Relaxed structures from a DFT study of an O vacancy near the interface of amorphous HfO2 on amorphous InGaZn4O7

They can include metastable forms and reference structures, such as a clean host or a free molecule. Learned potentials proposed many of the starting structures, and made any amorphous part.

A reaction's end (Ga11H2Hf40In11O156Zn44), relaxed in r2SCAN:
264
Lattice="11 0 0 0 11 0 0 0 26.5684" pbc="T T T"
O 4.342 8.607 0.114
O 10.887 7.13 0.555
O 2.881 6.483 0.676
In 1.508 2.511 0.816
O 6.738 8.967 0.893
O 9.676 9.514 0.888
Zn 7.31 7.111 1.124
Zn 0.12 10.8 1.055
O 6.145 5.556 1.335
Zn 5.88 1.792 1.404
O 1.254 4.463 1.45
Zn 2.825 8.376 1.461
O 1.825 9.973 1.487
O 5.155 10.971 1.521
In 7.944 10.524 1.574
O 10.866 1.592 2.005
Zn 4.397 6.039 1.967
Zn 3.309 0.056 2.141
Zn 10.143 7.955 2.186
O 7.797 1.454 2.303
O 2.635 1.869 2.454
Zn 5.518 9.148 2.514
O 5.414 3.226 2.588
O 8.9 4.138 2.666
Zn 6.924 4.367 2.697
Ga 9.302 2.372 2.755
O 8.405 7.266 2.783
O 4.211 7.814 2.869
Zn 1.463 5.176 3.192
O 3.442 5.425 3.601
O 0.118 6.521 3.639
O 7.035 9.961 3.57
Zn 0.986 1.852 3.697
In 3.742 3.221 3.733
O 10.257 9.185 3.907
O 3.99 10.598 3.998
In 9.047 5.722 4.114
Zn 5.789 0.259 4.371
O 1.722 3.534 4.422
O 9.966 1.892 4.499
Zn 8.205 8.707 4.456
O 7.099 4.891 4.62
Ga 3.608 7.045 4.615
O 2.192 8.37 4.571
Zn 10.149 10.956 4.712
Ga 0.406 7.968 4.759
O 5.033 2.077 5.034
O 1.278 0.314 5.081
Ga 2.747 10.046 5.164
Zn 6.379 3.373 5.475
O 8.287 7.213 5.666
O 5.063 7.396 5.691
O 10.066 4.978 5.85
Zn 1.065 4.708 5.899
Zn 9.581 3.083 6.092
Zn 6.54 6.159 6.09
O 8.909 10.404 6.098
O 2.407 6.113 6.242
O 6.027 10.859 6.369
Ga 1.199 1.369 6.632
O 0.108 7.954 6.569
O 7.788 2.435 6.723
Zn 5.383 8.995 6.734
Zn 4.697 1.312 6.769
Ga 7.705 0.517 6.932
O 0.485 3.019 6.912
O 5.374 4.524 6.874
O 3.317 9.507 6.875
In 9.486 6.595 7.319
O 2.871 1.145 7.385
Zn 10.22 9.59 7.367
Zn 3.734 5.324 7.47
Zn 2.015 7.692 7.54
O 0.108 0.333 7.702
O 7.658 5.543 7.964
O 6.373 8.359 8.331
In 6.613 3.673 8.413
O 5.26 2.037 8.495
Ga 2.699 10.484 8.463
O 7.725 0.289 8.745
Zn 0.679 3.909 8.705
O 10.724 5.594 8.711
O 9.424 8.416 8.748
O 3.521 6.926 8.823
O 1.479 9.125 8.82
O 2.642 4.173 8.871
Zn 3.35 2.385 9.203
Ga 0.275 0.957 9.439
Zn 4.67 8.378 9.45
Zn 5.783 0.577 9.634
In 6.775 6.489 9.598
O 4.233 10.275 9.585
O 2.081 0.808 9.823
O 10.713 2.631 9.806
In 7.734 9.37 9.805
O 5.39 4.917 10.02
In 10.975 8.979 10.306
Zn 8.319 1.369 10.433
O 7.409 3.136 10.398
In 3.335 5.538 10.434
Ga 10.327 5.941 10.448
O 10.138 10.924 10.396
O 6.106 8.037 10.847
O 8.476 6.147 10.86
O 4.121 2.123 11.028
O 0.582 7.141 11.044
O 6.948 0.018 11.102
Zn 5.616 3.382 11.362
In 3.379 0.01 11.526
O 8.994 8.906 11.497
Zn 8.455 4.293 11.62
O 10.458 4.58 11.708
Zn 10.796 2.652 11.768
O 1.63 9.823 11.905
O 3.768 6.945 12.035
O 2.338 4.617 12.06
Zn 2.112 7.98 12.133
O 9.118 1.621 12.31
Zn 9.47 10.652 12.278
Zn 2.774 2.682 12.381
Zn 8.364 7.416 12.528
Ga 5.216 7.983 12.583
O 4.785 9.788 12.581
O 1.049 1.836 12.952
Zn 6.456 10.811 12.965
Zn 0.611 5.461 13.055
O 5.179 4.042 13.164
O 6.626 7.066 13.391
O 3.743 0.974 13.451
O 8.204 4.128 13.54
Zn 3.505 5.117 13.621
O 1.465 7.118 13.731
Zn 1.106 10.883 13.686
O 6.574 1.643 13.805
Ga 8.306 2.296 13.879
O 9.599 6.694 13.867
O 10.274 9.982 13.902
Zn 6.512 5.139 13.951
Zn 10.829 8.125 14.316
O 7.274 9.623 14.302
O 2.966 3.229 14.373
O 10.95 4.275 14.602
O 4.609 8.202 14.646
Zn 4.142 10.295 14.581
Hf 4.828 2.28 14.681
O 2.259 9.734 14.847
Hf 1.155 2.699 14.97
O 9.364 1.554 15.198
Hf 9.293 5.271 15.297
O 3.151 5.758 15.442
Hf 2.682 7.717 15.372
Hf 8.854 10.322 15.444
Hf 6.597 7.906 15.519
O 1.046 0.863 15.597
O 7.28 5.931 15.596
O 4.795 0.726 16.014
O 5.097 3.791 16.05
O 0.744 7.898 16.109
O 8.181 3.776 16.194
O 8.538 8.375 16.182
O 7.608 0.453 16.6
O 10.391 9.976 16.677
O 1.838 3.333 16.795
O 5.885 9.176 16.941
Hf 1.444 10.257 16.85
O 5.408 6.588 17.045
O 9.828 6.01 17.066
O 3.058 8.757 17.102
Hf 8.747 2.124 17.214
Hf 3.364 4.679 17.166
Hf 6.599 4.741 17.357
Hf 10.276 7.974 17.491
Hf 5.862 0.086 17.657
O 10.246 3.504 18.044
O 1.986 0.706 18.09
Hf 4.557 7.942 18.215
O 10.152 1.028 18.293
O 7.246 2.875 18.329
O 2.915 6.264 18.366
Hf 0.922 2.302 18.485
O 4.878 4.308 18.51
O 0.708 9.197 18.568
O 7.695 5.819 18.713
O 9.041 8.723 19.007
O 4.707 9.908 18.976
O 7.44 0.294 19.076
O 5.082 1.531 19.229
O 2.294 3.817 19.194
Hf 9.567 5.122 19.151
O 0.162 6.689 19.215
H 6.349 8.089 19.157
Hf 9.306 10.716 19.589
H 4.788 6.939 19.901
Hf 4.154 3.266 20.09
Hf 1.772 5.671 20.104
Hf 7.168 2.048 20.345
Hf 7.823 7.799 20.304
O 8.636 3.642 20.396
Hf 1.07 8.874 20.444
O 0.606 1.994 20.484
Hf 4.346 0.021 20.563
O 2.392 10.368 20.649
O 10.931 4.64 20.745
O 8.936 1.176 20.903
O 8.962 6.344 20.925
O 2.551 7.541 20.866
O 10.832 10.396 21.022
O 5.861 3.489 21.109
O 3.32 1.718 21.185
O 3.43 4.906 21.283
O 8.34 9.572 21.324
O 6.133 0.54 21.463
Hf 10.029 2.779 21.547
Hf 4.593 7.414 21.757
Hf 1.567 0.802 21.88
O 4.677 9.453 21.881
O 6.647 7.972 21.994
O 10.863 7.964 22.052
O 1.289 5.848 22.405
Hf 10.134 5.887 22.497
O 7.714 2.546 22.702
O 5.671 5.942 22.698
Hf 6.613 10.015 22.667
O 1.55 3.06 22.87
Hf 9.911 9.916 22.881
O 10.781 1.103 22.992
Hf 6.438 4.096 23
O 1.43 9.718 23.003
O 10.192 3.927 23.228
Hf 2.755 4.517 23.18
O 8.198 5.501 23.45
O 3.507 7.333 23.411
Hf 1.471 7.677 23.429
O 4.524 3.469 23.626
O 8.246 10.905 23.567
O 2.462 0.878 23.755
O 8.755 8.305 23.785
Hf 7.054 7.094 24.115
O 5.658 0.614 24.262
O 6.021 8.908 24.444
Hf 0.368 2.463 24.536
O 10.883 6.75 24.486
Hf 7.663 1.515 24.633
O 10.695 9.723 24.809
Hf 4.03 1.847 24.858
Zn 9.021 4.178 24.932
O 2.381 5.658 24.857
O 7.088 3.595 25
Hf 1.789 10.417 25.003
O 9.438 2.104 25.168
O 5.543 6.135 25.286
O 2.068 8.407 25.264
O 2.291 2.941 25.466
Hf 3.829 7.135 25.489
O 10.871 4.146 25.737
Hf 9.783 8.119 25.653
O 3.602 0.031 25.837
O 8.129 6.989 25.908
O 0.781 0.9 26.039
Hf 5.507 10.173 26.059
O 7.208 0.407 26.324
Zn 5.831 4.411 26.301
O 4.989 2.635 26.415
Hf 1.013 5.654 26.406
